Relaxed point defects in BaGaSmSrS5 (Ima2)

Each is one defect in a periodic cell, named by the atoms that it adds and removes. Nearby atoms may have rearranged, and its site needn't be the most stable one. Unless it was free, the lattice is the bulk crystal's, which may come from another functional.

One S vacancy (Ba8Ga8S39Sm8Sr8, charge +2), relaxed in r2SCAN:
71
Lattice="0 -8.0438 7.9609 0 -8.0438 -7.9609 13.5225 0 0" pbc="T T T"
Ba 6.967 -8.052 -7.943
Ba 13.316 -8.052 -7.943
S 1.561 -6.927 -5.283
S 5.207 -6.925 -5.288
Sr 10.146 -6.774 -5.257
Sr 3.384 -9.468 -5.109
S 8.243 -9.326 -5.124
S 12.044 -9.329 -5.126
Ba 6.825 -12.052 -3.992
Ba 13.456 -12.049 -3.994
S 10.142 -11.909 -3.999
Ga 0.029 -8.058 -4.015
Ga 6.735 -8.053 -4.015
S 3.382 -4.168 -3.96
Ba 6.836 -4.061 -3.976
Ba 13.447 -4.06 -3.978
S 8.258 -6.954 -2.799
S 12.03 -6.954 -2.801
Sm 10.143 -9.387 -2.67
S 1.517 -9.129 -2.73
S 5.246 -9.124 -2.734
Sm 3.379 -6.785 -2.643
Sr 3.383 -2.872 -1.405
Sr 10.146 -13.325 -1.287
Sr 10.146 -5.323 -1.304
Sr 3.384 -10.767 -1.239
S 1.471 -5.316 -1.159
S 5.292 -5.317 -1.16
S 8.243 -2.766 -1.195
S 12.047 -2.763 -1.199
S 8.19 -10.849 -1.149
S 12.098 -10.849 -1.147
S 1.622 -13.494 -0.952
S 5.145 -13.497 -0.956
Ga 0.049 -12.13 0.016
Ga 6.717 -12.135 0.012
S 10.143 -8.233 -0.014
Ba 6.782 -8.053 0.016
Ba 13.501 -8.056 0.018
S 3.382 -7.893 0.001
Ga 0.015 -3.99 -0.026
Ga 6.748 -3.992 -0.027
S 10.143 -0.169 -0.021
S 1.571 -2.829 1.095
S 5.193 -2.824 1.088
S 8.279 -13.174 1.221
S 12.011 -13.176 1.221
S 5.255 -10.949 1.244
Sm 3.38 -5.334 1.236
S 8.267 -5.08 1.203
S 12.017 -5.079 1.199
S 1.509 -10.943 1.25
Sm 10.144 -10.756 1.322
Sm 10.142 -2.729 1.287
Sm 3.38 -13.178 1.482
Sr 3.385 -9.278 2.712
Sr 10.146 -6.748 2.675
S 1.469 -6.728 2.804
S 5.294 -6.728 2.807
S 8.202 -9.309 2.886
S 12.085 -9.312 2.89
S 10.142 -11.917 3.951
Ga 0.036 -8.012 4.034
Ga 6.73 -8.011 4.034
S 3.382 -4.124 3.957
Sm 3.382 -6.561 5.07
S 8.286 -6.909 5.187
S 12.002 -6.908 5.185
Sm 10.143 -9.355 5.253
S 1.625 -8.935 5.336
S 5.14 -8.94 5.331

One S vacancy (Ba8Ga8S39Sm8Sr8, charge -2), relaxed in r2SCAN:
71
Lattice="0 -8.0438 7.9609 0 -8.0438 -7.9609 13.5225 0 0" pbc="T T T"
S 1.487 -6.957 -5.38
Sr 10.045 -6.659 -5.348
Sr 3.405 -9.417 -5.089
S 12.098 -9.338 -5.146
S 8.266 -9.236 -5.144
S 5.114 -6.796 -4.98
S 10.187 -11.912 -4.059
Ga 0.032 -8.032 -4.02
Ga 6.732 -8.005 -3.974
S 3.499 -12.105 -3.902
Ba 6.907 -11.931 -3.915
S 3.163 -4.143 -3.84
S 12.056 -6.833 -2.886
S 8.263 -6.882 -2.818
Sm 10.165 -9.273 -2.71
S 5.312 -9.168 -2.7
S 1.55 -9.018 -2.692
Sm 3.419 -6.739 -2.558
Sr 10.154 -13.332 -1.404
S 12.116 -10.736 -1.27
Sr 10.162 -5.286 -1.333
Sr 3.434 -2.875 -1.271
S 12.147 -2.734 -1.276
Sr 3.392 -10.745 -1.22
S 8.45 -10.682 -1.238
S 8.316 -2.776 -1.203
S 5.351 -5.307 -1.129
S 1.54 -13.262 -1.033
S 1.518 -5.395 -0.979
Ga 6.411 -12.356 -0.573
S 4.68 -14.311 -0.405
Ga 13.515 -11.99 -0.054
S 10.172 -8.041 -0.103
Ba 13.291 -15.94 0.021
Ba 6.816 -8.118 -0.011
S 3.473 -7.92 0.043
Ga 0.066 -3.951 -0.03
Ga 6.787 -3.964 -0.025
S 10.174 -0.18 -0.041
Ba 7.029 -0.071 0.009
Ba 13.462 -8.032 0.155
S 8.141 -13.172 1.006
S 11.93 -13.102 1.094
Sm 10.033 -10.732 1.123
S 5.289 -2.739 1.128
S 5.118 -11.088 1.187
S 8.301 -5.031 1.221
S 12.023 -5.025 1.16
S 1.387 -10.828 1.264
S 1.598 -2.962 1.278
Sm 10.181 -2.707 1.291
Sm 3.331 -5.403 1.386
Sm 3.239 -13.123 1.516
Sr 10.192 -6.766 2.635
S 8.153 -9.313 2.74
S 11.712 -9.31 2.667
Sr 3.346 -9.337 2.772
S 1.589 -6.824 2.925
S 5.372 -6.653 2.866
Ba 6.786 -12.086 3.823
Ba 13.298 -11.985 3.831
S 10.034 -11.951 3.902
Ga 6.754 -8.062 3.962
Ba 13.491 -4.188 4.003
Ga 0.3 -8.656 4.205
Sm 10.188 -9.355 5.122
S 12.076 -7.069 5.088
S 5.255 -9.157 5.183
S 8.313 -6.989 5.15
Sm 3.49 -6.612 5.178
S 1.981 -8.625 6.073

One S vacancy (Ba8Ga8S39Sm8Sr8, charge +1, atomic moments summing to 0.4 μB), loosely relaxed in r2SCAN:
71
Lattice="0 -8.0438 7.9609 0 -8.0438 -7.9609 13.5225 0 0" pbc="T T T"
Ba 6.907 -8.042 -7.94
Ba 13.377 -8.041 -7.942
Sr 10.14 -6.755 -5.272
S 1.546 -6.916 -5.236
S 5.218 -6.918 -5.24
Sr 3.385 -9.444 -5.129
S 8.239 -9.322 -5.124
S 12.049 -9.32 -5.128
Ba 6.817 -12.058 -3.973
Ba 13.468 -12.055 -3.974
S 10.145 -11.91 -4.005
Ga 0.026 -8.055 -3.997
Ga 6.737 -8.052 -3.996
S 3.381 -4.189 -3.956
Ba 6.815 -4.065 -3.995
Ba 13.468 -4.064 -3.989
S 8.262 -6.94 -2.796
S 12.023 -6.942 -2.795
Sm 10.144 -9.362 -2.682
S 1.51 -9.145 -2.721
S 5.254 -9.142 -2.72
Sm 3.381 -6.778 -2.648
Sr 3.384 -2.86 -1.394
Sr 10.144 -13.317 -1.297
Sr 10.146 -5.315 -1.302
Sr 3.385 -10.789 -1.236
S 12.05 -10.81 -1.158
S 8.238 -2.761 -1.196
S 12.048 -2.762 -1.194
S 8.243 -10.803 -1.148
S 1.47 -5.323 -1.143
S 5.293 -5.322 -1.142
S 1.61 -13.496 -0.952
S 5.144 -13.508 -0.942
Ga 0.046 -12.103 -0.034
Ga 6.716 -12.103 -0.04
S 10.145 -8.195 -0.008
Ba 6.774 -8.05 0.025
Ba 13.512 -8.054 0.025
S 3.382 -7.895 0.002
Ga 0.014 -3.994 -0.023
Ga 6.749 -3.993 -0.024
S 10.143 -0.165 -0.02
S 1.564 -2.837 1.109
S 5.202 -2.832 1.106
S 8.277 -13.155 1.197
S 12.012 -13.155 1.202
S 1.513 -10.95 1.241
S 5.247 -10.954 1.239
S 8.272 -5.071 1.209
S 12.014 -5.071 1.21
Sm 10.148 -10.747 1.292
Sm 3.381 -5.338 1.257
Sm 10.142 -2.72 1.293
Sm 3.38 -13.221 1.409
Sr 3.384 -9.299 2.714
Sr 10.144 -6.747 2.68
S 1.47 -6.74 2.812
S 5.296 -6.738 2.813
S 8.22 -9.316 2.875
S 12.066 -9.318 2.882
S 10.141 -11.921 3.947
Ga 0.031 -8.028 4.021
Ga 6.736 -8.028 4.018
S 3.385 -4.122 3.975
Sm 3.386 -6.605 5.121
Sm 10.143 -9.361 5.249
S 8.28 -6.914 5.186
S 12.007 -6.915 5.185
S 1.599 -8.986 5.313
S 5.168 -8.989 5.308

One Ba vacancy (Ba7Ga8S40Sm8Sr8, charge -2), loosely relaxed in r2SCAN:
71
Lattice="0 -8.0438 7.9609 0 -8.0438 -7.9609 13.5225 0 0" pbc="T T T"
Ba 6.762 -8.044 -7.956
Sr 3.327 -9.272 -5.311
Sr 10.202 -6.823 -5.309
S 8.229 -9.346 -5.121
S 5.295 -6.741 -5.118
S 12.002 -9.407 -5.03
S 1.524 -6.69 -5.033
Ga 0.001 -8.047 -4.079
S 10.101 -11.932 -3.983
Ga 6.762 -8.045 -4.001
S 3.42 -4.16 -3.983
Ba 6.762 -4.014 -3.968
S 1.508 -9.13 -2.797
S 5.221 -9.115 -2.787
S 8.302 -6.982 -2.779
S 12.019 -6.961 -2.8
Sm 10.181 -9.391 -2.69
Sm 3.342 -6.698 -2.689
Sr 3.359 -10.786 -1.317
Sr 10.17 -5.306 -1.32
Sr 10.2 -13.394 -1.231
S 1.512 -13.284 -1.179
S 5.311 -13.322 -1.182
S 8.216 -2.77 -1.187
S 12.012 -2.805 -1.183
Sr 3.329 -2.697 -1.235
S 8.252 -10.795 -1.124
S 12.066 -10.824 -1.141
S 1.458 -5.268 -1.137
S 5.271 -5.295 -1.125
S 3.465 -15.924 -0.004
Ga 0.002 -12.143 0.023
Ga 6.775 -12.083 0
S 10.163 -8.196 -0.016
Ba 6.761 -8.043 -0.006
Ba 13.521 -8.048 -0.007
S 3.366 -7.897 -0.017
Ga 6.751 -4.009 -0.002
Ga 13.519 -3.946 0.022
S 10.063 -0.168 -0.006
S 8.293 -13.154 1.241
S 1.518 -10.989 1.211
S 5.236 -10.988 1.191
S 8.291 -5.101 1.191
S 12.002 -5.098 1.21
S 5.232 -2.937 1.236
Sm 3.346 -13.402 1.264
S 11.963 -13.056 1.308
Sm 10.172 -10.752 1.322
Sm 3.351 -5.343 1.324
S 1.562 -3.038 1.307
Sm 10.177 -2.689 1.267
Sr 3.373 -9.346 2.681
Sr 10.155 -6.746 2.682
S 8.241 -9.286 2.82
S 12.065 -9.309 2.833
S 1.457 -6.789 2.828
S 5.285 -6.803 2.821
Ba 0.009 -12.033 4.009
S 10.111 -11.885 3.983
Ga -0.001 -8.047 4.046
Ga 6.763 -8.045 3.991
S 3.411 -4.209 3.983
Ba 13.514 -4.058 4.009
Ba 6.762 -4.035 3.993
S 1.564 -9.171 5.131
S 11.961 -6.913 5.129
S 5.242 -9.152 5.189
S 8.283 -6.938 5.193
Sm 10.186 -9.326 5.319
Sm 3.338 -6.763 5.325

One Sr vacancy (Ba8Ga8S40Sm8Sr7, charge -2), relaxed in r2SCAN:
71
Lattice="0 -8.0438 7.9609 0 -8.0438 -7.9609 13.5225 0 0" pbc="T T T"
Sr 3.385 -9.341 -5.306
S 1.46 -6.799 -5.154
S 5.309 -6.796 -5.151
Sr 10.148 -6.74 -5.247
S 8.255 -9.31 -5.117
S 12.036 -9.311 -5.118
Ba 0.017 -12.062 -3.956
Ba 6.747 -12.064 -3.957
S 10.145 -11.904 -3.971
Ga 6.775 -8.041 -3.977
Ga 13.516 -8.042 -3.979
S 3.383 -4.282 -3.95
S 1.52 -9.167 -2.798
S 5.248 -9.168 -2.8
S 8.284 -6.978 -2.729
S 12.007 -6.976 -2.733
Sm 3.383 -6.763 -2.692
Sm 10.144 -9.36 -2.646
Sr 3.387 -2.74 -1.36
Sr 10.146 -13.354 -1.286
Sr 10.148 -5.302 -1.291
S 1.497 -13.335 -1.159
S 5.266 -13.334 -1.156
Sr 3.385 -10.769 -1.247
S 1.454 -5.296 -1.152
S 5.316 -5.299 -1.15
S 8.235 -10.807 -1.13
S 12.054 -10.802 -1.126
S 8.262 -2.742 -1.132
S 12.028 -2.74 -1.133
S 3.382 -7.84 -0.092
Ba 0.014 -16.071 -0.005
Ba 6.75 -16.067 -0.005
S 3.385 -15.923 -0.013
Ga 0.067 -12.043 0.038
Ga 6.701 -12.044 0.039
S 10.143 -8.204 0.012
Ga 6.773 -4.022 -0.006
Ga 13.515 -4.021 -0.009
S 10.145 -0.14 0.003
Ba 0.103 -8.1 0.073
Ba 6.663 -8.095 0.072
S 8.276 -13.146 1.219
S 12.014 -13.145 1.217
S 1.581 -10.95 1.238
S 5.189 -10.947 1.237
S 8.313 -5.079 1.22
S 11.977 -5.082 1.215
S 1.526 -2.94 1.197
S 5.242 -2.935 1.194
Sm 3.383 -13.343 1.31
Sm 10.146 -10.754 1.303
Sm 3.384 -5.394 1.301
Sm 10.145 -2.7 1.3
Sr 10.147 -6.762 2.684
S 8.243 -9.322 2.84
S 12.05 -9.323 2.838
S 1.415 -6.693 2.842
S 5.354 -6.691 2.845
Ba 0.1 -11.997 3.961
Ba 6.665 -12 3.963
S 10.146 -11.913 3.978
Ga 0.031 -8.049 3.972
Ga 6.738 -8.048 3.971
S 3.384 -4.192 3.967
Sm 3.383 -6.86 5.145
S 8.31 -6.967 5.177
S 11.979 -6.967 5.173
Sm 10.144 -9.356 5.278
S 1.473 -9.106 5.277
S 5.296 -9.106 5.274

One Sm vacancy (Ba8Ga8S40Sm7Sr8, charge -3), relaxed in r2SCAN:
71
Lattice="0 -8.0438 7.9609 0 -8.0438 -7.9609 13.5225 0 0" pbc="T T T"
S 1.309 -6.802 -5.343
S 5.453 -6.799 -5.344
Sr 10.141 -6.755 -5.261
S 8.292 -9.286 -5.107
S 11.99 -9.287 -5.109
Sr 3.38 -9.129 -5.099
Ba 0.01 -12.048 -3.98
Ba 6.749 -12.048 -3.981
S 10.141 -11.92 -3.959
Ga 0.037 -8.039 -3.984
Ga 6.722 -8.038 -3.983
Ba 0.111 -4.097 -3.935
Ba 6.649 -4.097 -3.934
S 1.353 -9.367 -2.815
S 5.404 -9.365 -2.817
S 8.263 -6.954 -2.753
S 12.017 -6.954 -2.759
Sm 10.138 -9.349 -2.685
Sr 10.141 -13.345 -1.283
Sr 3.38 -10.675 -1.284
Sr 10.142 -5.313 -1.277
Sr 3.381 -2.809 -1.305
S 1.439 -13.324 -1.17
S 5.325 -13.328 -1.173
S 8.285 -10.779 -1.106
S 11.995 -10.783 -1.108
S 1.503 -5.28 -1.111
S 5.254 -5.279 -1.109
S 8.241 -2.774 -1.128
S 12.043 -2.768 -1.128
Ba 0.131 -8.03 -0.053
Ba 6.627 -8.029 -0.053
S 3.381 -15.912 -0.029
Ga 6.775 -12.063 -0.01
Ga 13.506 -12.062 -0.009
S 10.146 -8.173 0.003
Ga 0.064 -4.031 0.021
Ga 6.695 -4.033 0.022
S 10.141 -0.146 -0.013
Ba 0.011 -0.029 -0.005
Ba 6.749 -0.03 -0.006
S 3.381 -7.973 0.176
S 8.32 -13.119 1.214
S 11.962 -13.12 1.213
S 1.495 -10.969 1.199
S 5.262 -10.974 1.197
Sm 3.376 -5.384 1.247
S 8.29 -5.074 1.236
S 11.99 -5.07 1.234
Sm 10.139 -10.745 1.295
S 1.534 -2.862 1.257
S 5.226 -2.861 1.255
Sm 10.139 -2.696 1.313
Sm 3.377 -13.362 1.416
Sr 3.381 -9.334 2.736
Sr 10.143 -6.77 2.678
S 8.23 -9.348 2.846
S 12.052 -9.353 2.852
S 1.448 -6.745 2.876
S 5.311 -6.744 2.876
S 3.379 -12.073 3.871
S 10.141 -11.932 3.989
Ga 6.767 -8.054 3.975
Ga 13.515 -8.056 3.976
S 3.381 -4.208 3.965
S 1.513 -9.12 5.22
S 5.247 -9.12 5.218
S 8.311 -6.986 5.189
S 11.971 -6.985 5.187
Sm 10.138 -9.398 5.292
Sm 3.378 -6.698 5.303

One Ga vacancy (Ba8Ga7S40Sm8Sr8, charge -3), relaxed in r2SCAN:
71
Lattice="0 -8.0438 7.9609 0 -8.0438 -7.9609 13.5225 0 0" pbc="T T T"
Ba 6.759 -8.043 -7.937
Ba -0.001 -8.045 -7.723
Sr 3.298 -9.303 -5.238
S 11.928 -9.298 -5.157
S 1.589 -6.79 -5.154
Sr 10.224 -6.785 -5.241
S 8.205 -9.308 -5.139
S 5.317 -6.775 -5.144
Ba 6.769 -12.038 -3.96
S 10.121 -11.942 -3.957
Ba 0.021 -11.781 -3.959
Ga 6.759 -8.042 -3.969
Ba 13.495 -4.302 -3.961
S 3.402 -4.146 -3.956
Ba 6.749 -4.048 -3.96
S 1.599 -9.128 -2.778
S 5.259 -9.148 -2.757
S 11.92 -6.96 -2.785
S 8.256 -6.937 -2.752
Sm 10.262 -9.266 -2.734
Sm 3.252 -6.818 -2.732
Sr 10.144 -13.351 -1.301
Sr 3.357 -10.756 -1.282
Sr 10.167 -5.33 -1.287
Sr 3.378 -2.735 -1.3
S 5.334 -13.335 -1.181
S 8.188 -2.755 -1.183
S 1.465 -13.351 -1.135
S 8.266 -10.783 -1.14
S 12.024 -10.812 -1.13
S 1.493 -5.272 -1.131
S 5.253 -5.303 -1.136
S 12.054 -2.735 -1.138
Ba 13.517 -8.042 -0.243
S 3.42 -15.951 -0.037
Ga 0.012 -12.062 -0.003
Ga 6.776 -12.048 -0.004
S 10.136 -8.207 0.037
Ba 6.759 -8.042 0.001
S 3.385 -7.879 0.039
Ga 6.745 -4.038 -0.003
Ga 13.506 -4.021 -0.003
S 10.097 -0.136 -0.038
S 8.297 -13.15 1.222
S 11.988 -13.151 1.186
S 1.509 -10.998 1.245
S 5.273 -10.942 1.227
S 8.248 -5.143 1.229
S 12.01 -5.095 1.236
S 1.528 -2.933 1.189
S 5.225 -2.933 1.22
Sm 10.144 -10.742 1.308
Sm 3.371 -5.344 1.308
Sm 3.321 -13.415 1.361
Sm 10.193 -2.672 1.359
Sr 3.347 -9.33 2.7
Sr 10.175 -6.755 2.7
S 8.236 -9.321 2.844
S 5.284 -6.761 2.845
S 12.053 -9.36 2.865
S 1.469 -6.728 2.868
S 10.117 -11.904 3.968
Ga -0.001 -8.045 3.973
Ga 6.759 -8.042 3.966
S 3.403 -4.181 3.968
S 1.533 -9.09 5.215
S 5.232 -9.113 5.185
S 8.285 -6.971 5.187
S 11.986 -6.999 5.212
Sm 10.15 -9.37 5.29
Sm 3.365 -6.714 5.291

One Ga vacancy (Ba8Ga7S40Sm8Sr8, charge -2, atomic moments summing to 0.6 μB), relaxed in r2SCAN:
71
Lattice="0 -8.0438 7.9609 0 -8.0438 -7.9609 13.5225 0 0" pbc="T T T"
Ba 6.756 -8.045 -7.943
Ba 0.002 -8.043 -7.744
Sr 3.328 -9.298 -5.248
Sr 10.194 -6.785 -5.246
S 8.201 -9.316 -5.139
S 11.929 -9.293 -5.095
S 1.584 -6.805 -5.1
S 5.323 -6.764 -5.148
Ba 6.752 -12.041 -3.965
S 10.129 -11.941 -3.968
Ba 0.026 -11.843 -3.957
Ga 6.759 -8.038 -3.975
Ba 13.497 -4.248 -3.959
S 3.389 -4.146 -3.963
Ba 6.76 -4.039 -3.964
S 1.561 -9.065 -2.8
S 5.249 -9.133 -2.761
S 11.95 -7.028 -2.796
S 8.265 -6.943 -2.756
Sm 10.223 -9.305 -2.725
Sm 3.289 -6.777 -2.729
Sr 10.147 -13.354 -1.296
Sr 3.353 -10.748 -1.286
Sr 10.172 -5.335 -1.29
Sr 3.376 -2.733 -1.297
S 5.318 -13.323 -1.187
S 8.203 -2.764 -1.187
S 1.468 -13.346 -1.135
S 8.262 -10.785 -1.137
S 12.029 -10.81 -1.132
S 1.487 -5.279 -1.13
S 5.255 -5.302 -1.136
S 12.052 -2.738 -1.135
Ba 13.515 -8.042 -0.174
S 3.41 -15.944 -0.031
Ga 0.007 -12.064 0.001
Ga 6.768 -12.053 -0.005
S 10.142 -8.2 0.02
Ba 6.758 -8.045 0.002
S 3.374 -7.888 0.021
Ga 6.752 -4.034 -0.007
Ga 13.512 -4.018 0.002
S 10.109 -0.144 -0.028
S 11.993 -13.163 1.192
S 8.294 -13.148 1.219
S 1.511 -10.998 1.243
S 5.256 -10.947 1.216
S 8.263 -5.134 1.22
S 12.01 -5.092 1.238
S 1.528 -2.927 1.197
S 5.226 -2.934 1.213
Sm 10.147 -10.751 1.308
Sm 3.369 -5.339 1.305
Sm 3.322 -13.42 1.357
Sm 10.187 -2.669 1.354
Sr 3.349 -9.332 2.703
Sr 10.172 -6.754 2.701
S 8.242 -9.32 2.835
S 5.281 -6.766 2.832
S 12.056 -9.357 2.858
S 1.468 -6.728 2.864
S 10.138 -11.916 3.968
Ga -0.001 -8.044 3.973
Ga 6.762 -8.042 3.965
S 3.393 -4.168 3.969
S 1.533 -9.084 5.219
S 5.233 -9.116 5.181
S 8.289 -6.97 5.187
S 11.986 -6.999 5.212
Sm 10.157 -9.369 5.285
Sm 3.362 -6.718 5.286

One interstitial S atom (Ba8Ga8S41Sm8Sr8, charge -2), loosely relaxed in r2SCAN:
73
Lattice="0 -8.0438 7.9609 0 -8.0438 -7.9609 13.5225 0 0" pbc="T T T"
Sr 3.434 -9.322 -5.312
Sr 10.151 -6.784 -5.312
S 12.169 -9.289 -5.231
S 5.315 -6.877 -5.182
S 8.314 -9.392 -5.062
S 1.519 -6.682 -5.063
Ba 6.833 -4.22 -4.146
Ba 0.031 -12.049 -3.969
Ga 6.816 -8.105 -3.986
Ga 0.076 -8.048 -4.033
S 3.499 -4.177 -4.007
S 10.268 -11.939 -3.93
S 12.036 -6.997 -2.857
S 1.579 -9.132 -2.808
S 5.256 -9.109 -2.755
S 8.327 -6.94 -2.818
Sm 10.159 -9.385 -2.677
Sm 3.425 -6.7 -2.695
Sr 10.144 -13.406 -1.309
Sr 3.405 -10.752 -1.282
Sr 3.495 -2.717 -1.347
S 1.403 -13.3 -1.175
S 8.24 -10.795 -1.194
S 12.098 -10.797 -1.2
Sr 10.312 -5.537 -1.187
S 1.497 -5.279 -1.215
S 5.222 -13.285 -1.138
S 5.365 -5.27 -1.146
S 12.092 -2.798 -1.108
S 8.857 -3.266 -0.68
Ba 6.687 -16.01 -0.062
S 10.209 -8.238 -0.089
Ba 0.053 -8.05 -0.051
S 3.36 -7.884 -0.054
S 3.281 -15.882 0.03
Ga 6.745 -12.018 -0.042
Ga 13.504 -12.035 0.021
Ba 6.762 -7.999 0.012
Ga 0.05 -4.039 0.006
S 10.068 -0.155 0.025
Ga 6.911 -4.108 0.086
S 8.28 -13.184 1.115
S 11.995 -13.159 1.201
S 1.57 -11.021 1.208
S 5.234 -10.964 1.214
S 1.596 -2.96 1.192
S 5.359 -2.878 1.15
Sm 3.391 -13.378 1.3
Sm 10.118 -10.739 1.322
Sm 3.463 -5.343 1.278
S 12.101 -5.199 1.27
S 8.178 -5.379 1.444
Sm 10.298 -2.831 1.468
S 8.203 -9.2 2.549
S 12.168 -9.317 2.57
Sr 3.328 -9.241 2.628
Sr 10.166 -6.879 2.724
S 5.276 -6.73 2.733
S 1.468 -6.747 2.864
S 10.148 -11.898 3.938
Ga 13.475 -8.11 3.942
S 3.405 -4.064 3.926
Ba 13.49 -12.015 4.007
Ba 6.753 -4.094 3.977
Ga 6.71 -8.234 4.099
S 4.663 -8.696 5.065
S 8.196 -6.783 5.082
S 1.386 -9.26 5.173
S 11.946 -7.065 5.172
Sm 3.246 -6.528 5.196
Sm 9.857 -9.499 5.48
S 7.239 -9.922 5.604
Ba 13.515 -8.088 7.89

One interstitial S atom (Ba8Ga8S41Sm8Sr8, charge -1, atomic moments summing to 0.7 μB), loosely relaxed in r2SCAN:
73
Lattice="0 -8.0438 7.9609 0 -8.0438 -7.9609 13.5225 0 0" pbc="T T T"
Sr 3.425 -9.339 -5.299
Sr 10.15 -6.774 -5.294
S 12.11 -9.305 -5.2
S 8.288 -9.365 -5.07
S 5.296 -6.848 -5.111
S 1.516 -6.743 -5.141
Ga 0.061 -8.058 -4.053
Ba 6.79 -4.164 -4.112
Ba 0.041 -12.053 -3.982
Ba 6.765 -12.075 -3.957
S 3.458 -4.183 -4.011
S 10.244 -11.943 -3.938
Ga 6.806 -8.094 -3.94
S 12.053 -6.973 -2.857
S 1.566 -9.133 -2.817
S 8.332 -6.94 -2.793
Sm 10.177 -9.382 -2.694
S 5.255 -9.137 -2.737
Sm 3.408 -6.711 -2.691
Sr 3.648 -2.666 -1.368
Sr 10.183 -13.392 -1.313
Sr 3.384 -10.783 -1.304
S 1.414 -13.384 -1.184
S 5.245 -13.288 -1.159
S 8.267 -10.786 -1.171
S 12.09 -10.807 -1.182
Sr 10.31 -5.511 -1.205
S 1.512 -5.247 -1.195
S 12.054 -2.783 -1.166
S 5.352 -5.316 -1.139
S 8.703 -3.281 -0.75
S 10.184 -8.236 -0.059
Ba 0.054 -8.032 -0.075
S 3.336 -7.883 -0.062
Ba 0.01 -0.081 -0.069
S 3.408 -15.922 -0.031
Ga 13.518 -12.086 -0.012
Ga 6.76 -12.021 -0.049
Ba 6.791 -8.036 -0.004
Ga 0.02 -3.996 -0.031
S 10.033 -0.184 0.026
Ba 6.741 -15.925 0.11
Ga 6.835 -4.196 0.161
S 8.297 -13.152 1.142
S 11.992 -13.157 1.209
S 1.584 -11.075 1.177
S 5.248 -10.962 1.2
Sm 3.365 -5.294 1.245
S 12.092 -5.162 1.249
S 5.321 -2.951 1.23
S 1.564 -2.905 1.162
Sm 3.4 -13.393 1.283
Sm 10.172 -10.737 1.329
Sm 10.236 -2.835 1.423
S 8.245 -5.358 1.464
S 12.248 -9.337 2.539
Sr 3.304 -9.251 2.556
S 5.295 -6.608 2.628
S 8.205 -9.234 2.743
Sr 10.242 -6.883 2.723
S 1.471 -6.743 2.856
Ga 6.725 -7.897 3.841
Ga 13.511 -8.12 3.948
Ba 0.011 -12.019 4.002
S 10.115 -11.853 3.958
S 3.358 -4.111 3.951
S 4.935 -8.791 4.86
S 8.196 -6.828 5.143
S 1.519 -9.19 5.169
S 11.926 -7.155 5.185
Sm 3.303 -6.63 5.192
Sm 9.692 -9.45 5.465
S 6.98 -10.027 5.97

One interstitial Ba atom (Ba9Ga8S40Sm8Sr8, charge +2), loosely relaxed in r2SCAN:
73
Lattice="0 -8.0438 7.9609 0 -8.0438 -7.9609 13.5225 0 0" pbc="T T T"
S 5.148 -7.267 -5.263
Sr 10.231 -6.784 -5.295
Sr 3.275 -9.452 -5.199
S 8.3 -9.368 -5.168
S 1.48 -6.799 -5.131
S 12.11 -9.341 -4.97
Ba 6.606 -4.945 -4.676
S 3.522 -4.264 -4.05
Ba 6.766 -11.978 -3.952
Ga 6.796 -8.264 -3.961
Ba 0.136 -4.024 -3.974
Ba 13.512 -12.081 -3.887
S 10.126 -11.999 -3.891
Ga 0.027 -7.982 -3.887
S 8.331 -7.021 -2.873
S 12.013 -6.829 -2.771
S 5.259 -9.215 -2.691
Sm 10.186 -9.353 -2.648
S 1.558 -9.025 -2.649
Sm 3.434 -6.759 -2.629
S 5.622 -4.996 -1.531
Sr 10.235 -13.372 -1.296
S 5.312 -13.346 -1.287
Sr 3.359 -10.796 -1.254
Sr 3.414 -2.702 -1.345
S 12.068 -10.775 -1.16
Sr 10.116 -5.319 -1.218
S 12.189 -2.945 -1.244
S 8.252 -10.706 -1.126
S 1.588 -5.286 -1.148
S 1.428 -13.319 -1.035
S 8.541 -2.62 -0.507
S 3.365 -15.938 -0.055
Ga 6.753 -12.048 -0.149
Ba 6.784 -7.885 -0.147
S 10.224 -8.171 -0.023
Ba 13.508 -8.04 0.017
S 3.571 -7.755 0.003
Ga 0.052 -4.135 0.035
Ba 0.134 -0.056 0.045
Ba 6.69 -16.03 0.05
Ga 13.498 -11.979 0.084
S 10.447 -0.13 0.086
Ga 6.837 -4.087 0.158
S 8.329 -13.314 0.919
Sm 3.291 -13.446 1.238
S 5.188 -11.155 1.178
S 1.542 -10.889 1.239
S 5.199 -2.967 1.175
S 1.491 -2.908 1.177
S 11.947 -12.957 1.343
Sm 10.047 -10.672 1.314
S 8.277 -5.264 1.343
Sm 3.278 -5.243 1.344
S 12.037 -5.16 1.28
Sm 10.313 -2.816 1.561
S 7.914 -9.14 2.435
Sr 3.466 -9.247 2.616
Sr 10.165 -6.865 2.735
S 1.459 -6.777 2.765
S 5.242 -6.448 2.825
S 11.989 -9.37 2.926
Ga 6.731 -7.742 3.768
Ga 0.027 -8.077 3.923
S 9.781 -11.763 4.033
S 3.221 -4.093 4.007
Ba 7.213 -10.556 5.033
S 1.558 -9.154 5.111
S 5.06 -8.711 5.123
S 12.13 -6.934 5.218
Sm 3.268 -6.604 5.248
S 8.372 -7.284 5.254
Sm 10.54 -9.284 5.553
